Relaxed structures from a DFT study of Ge on Ga's site at the I1 stacking fault on (0001) in GaN (P63mc)

They can include metastable forms and reference structures, such as a clean host or a free molecule. Learned potentials proposed many of the starting structures, and made any amorphous part.

A guest at one site (Ga107GeN108, charge +1), relaxed in r2SCAN:
216
Lattice="9.551 -5.5143 0 0 11.0286 0 -1.5918 0.9191 23.3344" pbc="T T T"
Ga 7.955 -2.756 0.002
Ga 3.183 -0.021 0
Ga 6.371 -0.003 0.006
Ga 9.548 0.002 0.002
Ga 1.574 2.767 0
Ga 4.793 2.767 0
Ga 7.963 2.758 0.002
Ga 3.183 5.519 0.006
Ga 6.37 5.517 0.002
Ga 9.547 5.512 0.006
Ga 1.591 8.267 0.002
Ga 4.776 8.267 0.002
N 4.775 -2.756 1.947
N 7.96 -2.758 1.947
N -0.001 -0.001 1.948
N 3.183 0.006 1.936
N 6.368 -0.001 1.948
N 1.597 2.754 1.936
N 4.77 2.754 1.936
N 7.958 2.756 1.947
N 0.001 5.513 1.947
N 3.183 5.515 1.948
N 6.366 5.513 1.947
N 1.592 8.272 1.947
Ga 6.367 -3.676 2.596
Ga 1.591 -0.919 2.594
Ga 4.776 -0.919 2.594
Ga 7.96 -0.92 2.596
Ga -0.001 1.837 2.594
Ga 3.183 1.838 2.599
Ga 6.367 1.837 2.594
Ga 1.592 4.596 2.594
Ga 4.774 4.596 2.594
Ga 7.958 4.594 2.596
Ga 0 7.352 2.596
Ga 3.183 7.354 2.596
N 6.367 -3.676 4.541
N 1.593 -0.918 4.539
N 4.774 -0.918 4.539
N 7.959 -0.919 4.541
N 0.001 1.839 4.539
N 3.183 1.838 4.54
N 6.366 1.839 4.539
N 1.592 4.593 4.539
N 4.775 4.593 4.539
N 7.959 4.595 4.541
N 0 7.352 4.541
N 3.183 7.352 4.541
Ga 4.775 -2.757 5.186
Ga 7.959 -2.757 5.186
Ga 0 0 5.185
Ga 3.183 -0.001 5.188
Ga 6.367 0 5.185
Ga 1.591 2.757 5.188
Ga 4.776 2.757 5.188
Ga 7.959 2.757 5.186
Ga 0 5.514 5.186
Ga 3.183 5.514 5.185
Ga 6.367 5.514 5.186
Ga 1.592 8.272 5.186
N 4.775 -2.757 7.135
N 7.959 -2.758 7.135
N 0 0 7.134
N 3.183 0 7.136
N 6.367 0 7.134
N 1.592 2.757 7.136
N 4.775 2.757 7.136
N 7.959 2.757 7.135
N 0 5.514 7.135
N 3.183 5.514 7.134
N 6.367 5.514 7.135
N 1.591 8.272 7.135
Ga 6.367 -3.676 7.776
Ga 1.591 -0.919 7.777
Ga 4.776 -0.919 7.777
Ga 7.959 -0.919 7.776
Ga 0 1.838 7.777
Ga 3.183 1.838 7.778
Ga 6.367 1.838 7.777
Ga 1.592 4.595 7.777
Ga 4.775 4.595 7.777
Ga 7.959 4.595 7.776
Ga 0 7.352 7.776
Ga 3.183 7.352 7.776
N 6.367 -3.677 9.729
N 1.592 -0.919 9.73
N 4.775 -0.919 9.73
N 7.959 -0.919 9.729
N 0 1.838 9.73
N 3.183 1.838 9.73
N 6.367 1.838 9.73
N 1.592 4.595 9.73
N 4.775 4.595 9.73
N 7.959 4.595 9.729
N 0 7.352 9.729
N 3.183 7.352 9.729
Ga 4.775 -2.758 10.365
Ga 7.959 -2.757 10.364
Ga -0.001 0 10.365
Ga 3.184 0 10.365
Ga 6.367 0 10.365
Ga 1.591 2.757 10.365
Ga 4.776 2.757 10.365
Ga 7.959 2.757 10.365
Ga 0 5.514 10.364
Ga 3.183 5.514 10.365
Ga 6.367 5.514 10.365
Ga 1.592 8.271 10.365
N 4.775 -2.758 12.323
N 7.959 -2.758 12.323
N -0.001 -0.001 12.323
N 3.184 -0.001 12.323
N 6.367 0 12.324
N 1.591 2.757 12.324
N 4.775 2.757 12.323
N 7.959 2.757 12.323
N 0 5.514 12.323
N 3.183 5.514 12.323
N 6.367 5.514 12.324
N 1.592 8.271 12.324
Ga 7.959 -4.596 12.959
Ga 3.184 -1.839 12.959
Ga 6.367 -1.839 12.959
Ga 1.591 0.917 12.957
Ga 4.775 0.919 12.959
Ga 7.959 0.919 12.959
Ga -0.001 3.676 12.957
Ga 3.184 3.676 12.957
Ga 6.367 3.676 12.959
Ga 1.591 6.433 12.959
Ga 4.775 6.433 12.959
Ga -0.001 9.19 12.959
N 7.959 -4.596 14.919
N 3.184 -1.838 14.918
N 6.367 -1.839 14.918
N 1.591 0.917 14.917
N 4.775 0.919 14.919
N 7.96 0.919 14.918
N -0.001 3.676 14.917
N 3.184 3.676 14.917
N 6.367 3.675 14.918
N 1.591 6.433 14.919
N 4.774 6.433 14.918
N -0.001 9.191 14.918
Ga 4.775 -2.758 15.548
Ga 7.958 -2.758 15.547
Ga 3.184 -0.001 15.547
Ga 6.368 -0.001 15.547
Ga 1.591 2.757 15.534
Ga 4.776 2.757 15.547
Ga 7.959 2.757 15.548
Ga -0.001 5.515 15.547
Ga 3.184 5.515 15.547
Ga 6.366 5.514 15.547
Ga 1.591 8.272 15.547
Ga -0.001 11.028 15.547
N 4.775 -2.758 17.509
N 7.962 -2.756 17.514
N 0.003 0.002 17.513
N 3.18 0.002 17.514
N 6.367 0 17.507
N 1.591 2.757 17.501
N 4.772 2.758 17.514
N 7.959 2.757 17.509
N 0 5.51 17.513
N 3.183 5.51 17.514
N 6.367 5.514 17.507
N 1.592 8.271 17.507
Ga 6.366 -1.837 18.138
Ga 1.591 0.923 18.117
Ga 4.778 0.917 18.138
Ga 7.957 0.919 18.138
Ga 0.004 3.674 18.117
Ga 3.179 3.673 18.117
Ga 6.368 3.677 18.138
Ga 1.591 6.436 18.138
Ga 4.777 6.433 18.138
Ga 7.956 6.431 18.138
Ga 0 9.189 18.138
Ga 3.183 9.189 18.138
N 3.18 -1.827 20.096
N 6.378 -1.841 20.096
N 4.778 0.917 20.096
N 7.967 0.91 20.096
N 1.591 0.981 20.116
N 0.054 3.645 20.116
N 3.129 3.645 20.116
N 6.356 3.673 20.096
N 1.591 6.436 20.096
N 4.767 6.424 20.096
N 7.956 6.431 20.096
N 0.003 9.201 20.096
Ga 4.775 -2.758 20.737
Ga 7.946 -2.773 20.747
Ga 3.203 -0.003 20.747
Ga 6.373 -0.004 20.741
Ga 4.788 2.741 20.747
Ge 1.591 2.757 20.736
Ga 7.959 2.757 20.737
Ga 0.007 5.533 20.747
Ga 3.176 5.533 20.747
Ga 6.361 5.511 20.741
Ga 1.592 8.278 20.741
Ga -0.02 11.025 20.747
N 1.591 2.757 22.622
N 4.775 -2.757 22.685
N 7.96 -2.759 22.688
N -0.001 0.001 22.688
N 3.184 0.001 22.688
N 6.368 -0.001 22.688
N 4.774 2.755 22.688
N 7.959 2.757 22.685
N 0.002 5.514 22.688
N 3.182 5.514 22.688
N 6.367 5.514 22.688
N 1.592 8.272 22.688

A guest at one site (Ga107GeN108, charge +1), relaxed in r2SCAN:
216
Lattice="9.551 -5.5143 0 0 11.0286 0 -1.5918 0.9191 23.3344" pbc="T T T"
Ga 4.77 -2.754 -0.001
Ga 7.939 -2.755 0.004
Ga 3.196 0.016 0.004
Ga 7.966 2.738 0.004
Ga 1.611 2.76 0.004
Ga 4.781 2.76 -0.001
Ga 0 5.508 -0.001
Ga 6.355 5.53 0.004
Ga 1.584 8.252 0.004
N 4.775 -2.757 1.946
N 7.958 -2.759 1.945
N 0 0 1.88
N 3.182 0.001 1.945
N 6.367 0 1.943
N 1.592 2.755 1.945
N 4.776 2.757 1.946
N 7.961 2.757 1.945
N 0 5.514 1.946
N 3.183 5.514 1.943
N 6.368 5.516 1.945
N 1.59 8.271 1.945
Ga 6.363 -3.674 2.598
Ga 1.609 -0.93 2.592
Ga 4.779 -0.92 2.594
Ga 7.958 -0.915 2.594
Ga 3.187 1.84 2.598
Ga 6.364 1.835 2.594
Ga 0 1.859 2.592
Ga 1.592 4.599 2.594
Ga 4.771 4.594 2.594
Ga 7.941 4.585 2.592
Ga 0 7.347 2.598
Ga 3.186 7.349 2.594
N 6.367 -3.676 4.54
N 1.586 -0.916 4.528
N 4.774 -0.919 4.539
N 7.959 -0.92 4.539
N 0 1.831 4.528
N 3.184 1.838 4.54
N 6.368 1.839 4.539
N 1.592 4.594 4.539
N 4.776 4.596 4.539
N 7.965 4.598 4.528
N 0 7.352 4.54
N 3.182 7.353 4.539
Ga 4.774 -2.757 5.188
Ga 7.958 -2.758 5.186
Ga 0 0 5.191
Ga 3.184 0.001 5.186
Ga 6.367 0 5.188
Ga 1.593 2.757 5.186
Ga 4.776 2.758 5.188
Ga 7.96 2.756 5.186
Ga 0 5.513 5.188
Ga 3.183 5.514 5.188
Ga 6.367 5.515 5.186
Ga 1.591 8.271 5.186
N 4.775 -2.757 7.134
N 7.96 -2.758 7.131
N 0 0 7.132
N 3.182 -0.001 7.131
N 6.367 0 7.133
N 1.59 2.756 7.131
N 4.775 2.757 7.134
N 7.959 2.759 7.131
N 0 5.514 7.134
N 3.183 5.514 7.133
N 6.369 5.513 7.131
N 1.592 8.273 7.131
Ga 6.368 -3.677 7.778
Ga 1.592 -0.919 7.78
Ga 4.775 -0.919 7.778
Ga 7.959 -0.919 7.778
Ga 0 1.838 7.78
Ga 3.183 1.838 7.778
Ga 6.367 1.838 7.778
Ga 1.591 4.595 7.778
Ga 4.775 4.595 7.778
Ga 7.959 4.595 7.78
Ga 0 7.353 7.778
Ga 3.183 7.352 7.778
N 6.367 -3.677 9.727
N 1.591 -0.919 9.728
N 4.775 -0.919 9.727
N 7.959 -0.92 9.727
N 0 1.838 9.728
N 3.183 1.838 9.727
N 6.368 1.838 9.727
N 1.592 4.595 9.727
N 4.776 4.595 9.727
N 7.959 4.595 9.728
N 0 7.352 9.727
N 3.183 7.352 9.727
Ga 4.775 -2.757 10.367
Ga 7.959 -2.757 10.368
Ga 0 0 10.369
Ga 3.184 0 10.368
Ga 6.367 0 10.367
Ga 1.592 2.757 10.368
Ga 4.775 2.757 10.367
Ga 7.959 2.757 10.368
Ga 0 5.514 10.367
Ga 3.183 5.514 10.367
Ga 6.367 5.514 10.368
Ga 1.592 8.271 10.368
N 4.775 -2.757 12.321
N 7.959 -2.757 12.322
N 0 0 12.323
N 3.183 0 12.322
N 6.367 0 12.322
N 1.592 2.757 12.322
N 4.775 2.757 12.321
N 7.959 2.757 12.322
N 0 5.514 12.321
N 3.183 5.514 12.322
N 6.367 5.514 12.322
N 1.592 8.271 12.322
Ga 7.959 -4.596 12.962
Ga 3.183 -1.838 12.962
Ga 6.367 -1.838 12.961
Ga 1.592 0.919 12.962
Ga 4.775 0.919 12.962
Ga 7.959 0.919 12.962
Ga 0 3.676 12.961
Ga 3.184 3.676 12.962
Ga 6.367 3.676 12.961
Ga 1.592 6.433 12.962
Ga 4.775 6.433 12.961
Ga 0 9.19 12.962
N 7.959 -4.596 14.918
N 3.183 -1.838 14.918
N 6.367 -1.838 14.917
N 1.592 0.919 14.918
N 4.775 0.919 14.918
N 7.959 0.919 14.918
N 0 3.676 14.917
N 3.183 3.676 14.918
N 6.367 3.675 14.917
N 1.592 6.433 14.918
N 4.775 6.433 14.917
N 0 9.19 14.918
Ga 7.959 -2.756 15.548
Ga 0.001 -0.001 15.549
Ga 6.366 5.513 15.549
Ga 4.775 -2.757 15.551
Ga 3.184 0 15.551
Ga 6.367 0 15.551
Ga 1.592 2.757 15.551
Ga 4.775 2.757 15.551
Ga 7.959 2.757 15.551
Ga 0 5.514 15.551
Ga 3.183 5.514 15.551
Ga 1.592 8.271 15.551
N 4.776 -2.758 17.511
N 7.959 -2.756 17.509
N 0.001 -0.001 17.509
N 3.183 0 17.51
N 6.367 -0.001 17.51
N 1.591 2.757 17.511
N 4.776 2.757 17.51
N 7.959 2.757 17.511
N 0 5.513 17.51
N 3.184 5.515 17.51
N 6.366 5.513 17.509
N 1.591 8.271 17.51
Ga 7.959 -4.596 18.126
Ga 3.183 -1.838 18.139
Ga 6.367 -1.838 18.139
Ga 1.592 0.919 18.139
Ga 4.775 0.919 18.14
Ga 7.959 0.918 18.139
Ga 0 3.676 18.139
Ga 3.184 3.676 18.139
Ga 6.367 3.675 18.139
Ga 1.592 6.433 18.14
Ga 4.775 6.433 18.139
Ga 0 9.189 18.139
N 7.959 -4.596 20.093
N 3.184 -1.839 20.099
N 6.37 -1.841 20.105
N 1.588 0.917 20.105
N 4.775 0.919 20.101
N 7.959 0.919 20.099
N -0.003 3.673 20.105
N 3.183 3.676 20.099
N 6.368 3.68 20.105
N 1.592 6.433 20.101
N 4.779 6.432 20.105
N -0.001 9.194 20.105
Ga 4.773 -2.756 20.73
Ga 7.959 -2.762 20.709
Ga -0.004 0.002 20.709
Ga 3.184 -0.002 20.73
Ga 6.368 0.001 20.73
Ga 1.594 2.758 20.73
Ga 4.774 2.757 20.73
Ga 7.959 2.754 20.73
Ga -0.001 5.515 20.73
Ga 3.183 5.513 20.73
Ga 6.371 5.516 20.709
Ga 1.593 8.271 20.73
N 4.772 -2.756 22.688
N 7.959 -2.82 22.708
N -0.054 0.031 22.708
N 3.172 0.002 22.688
N 6.371 -0.011 22.688
N 1.595 2.759 22.688
N 4.783 2.766 22.688
N 7.959 2.753 22.688
N -0.004 5.503 22.688
N 3.195 5.517 22.688
N 6.421 5.545 22.708
N 1.584 8.28 22.688
Ge -1.592 0.919 23.328
Ga 4.775 0.919 23.329
Ga 1.591 6.433 23.329
